Relaxed surfaces of HfZr5N5 (C2/m)

Miller indices refer to the conventional cell with roughly a = 10.3 Å, b = 4.6 Å, c = 6.5 Å, beta = 108.6°. A slab's termination, or an adsorbate's site, needn't be the most stable one. Unless it was free, the lattice is the bulk crystal's, which may come from another functional.

A (010) slab (5 Hf, 25 N and 25 Zr atoms), relaxed in r2SCAN:
55
Lattice="6.4528 0 0 -3.1749 9.7167 0 0 0 24.1808" pbc="T T F"
N 1.591 1.6 7.438
N 4.887 1.602 7.403
N -1.61 8.114 7.403
N 1.686 8.117 7.438
Zr 3.226 0 7.546
N 1.639 4.858 7.502
Zr 3.201 3.141 7.607
Zr 0.07 3.172 7.593
Zr 3.208 6.545 7.593
Zr 0.077 6.576 7.607
Hf 0 0 7.663
N 0 0 9.819
Zr 1.634 1.634 9.8
Zr 4.861 1.679 9.812
N 0.061 3.247 9.79
N 3.215 3.29 9.805
Zr -1.587 4.858 9.803
Hf 1.639 4.858 9.818
N 0.063 6.427 9.805
N 3.217 6.469 9.79
Zr -1.584 8.038 9.812
Zr 1.644 8.083 9.8
Hf 0 0 12.09
Zr 3.226 0 12.09
N 1.587 1.594 12.09
N 4.887 1.573 12.09
Zr 3.222 3.147 12.09
Zr 0.036 3.202 12.09
N 1.639 4.858 12.09
Zr 3.241 6.514 12.09
Zr 0.056 6.57 12.09
N -1.609 8.144 12.09
N 1.691 8.123 12.09
N 0 0 14.362
Zr 1.634 1.634 14.381
Zr 4.861 1.679 14.369
N 0.061 3.247 14.391
N 3.215 3.29 14.376
Zr -1.587 4.858 14.378
Hf 1.639 4.858 14.362
N 0.063 6.427 14.376
N 3.217 6.469 14.391
Zr -1.584 8.038 14.369
Zr 1.644 8.083 14.381
Hf 0 0 16.518
Zr 3.226 0 16.635
Zr 3.201 3.141 16.573
Zr 0.07 3.172 16.588
Zr 3.208 6.545 16.588
Zr 0.077 6.576 16.573
N 1.591 1.6 16.743
N 1.639 4.858 16.679
N 1.686 8.117 16.743
N 4.887 1.602 16.778
N -1.61 8.114 16.778

A (20-1) slab (3 Hf, 15 N and 15 Zr atoms), relaxed in r2SCAN with the first 11 atoms held:
33
Lattice="4.5904 0 0 2.2952 6.8394 0 0 0 26.5807" pbc="T T F"
Zr 2.295 0.043 12.117
N 2.295 2.278 12.084
Zr 4.59 2.254 12.145
Zr 2.295 4.568 12.131
N 4.59 0.019 12.179
Zr 2.295 2.314 14.349
Hf 0 0 14.423
N 2.295 0 14.423
N 4.59 2.224 14.431
N 2.295 4.615 14.415
Zr 4.59 4.525 14.497
N 4.59 4.584 7.48
Zr 2.295 0.022 7.643
N 2.295 2.295 7.555
Zr 4.59 2.398 7.649
Zr 2.295 4.513 7.647
N 2.295 0.074 9.802
N 4.59 2.289 9.817
N 2.295 4.526 9.823
Zr 4.59 4.603 9.797
Hf 2.295 2.304 9.876
Zr 2.295 6.816 9.917
Zr 4.59 2.278 16.697
Zr 2.295 4.559 16.687
N 2.295 6.811 16.684
Zr 4.59 6.822 16.707
N 4.59 4.589 16.764
Zr 4.59 0.03 18.874
Hf 4.59 4.536 18.88
Zr 2.295 2.267 18.96
N 4.59 2.31 19.101
N 2.295 4.567 19.059
N 4.59 6.796 19.082
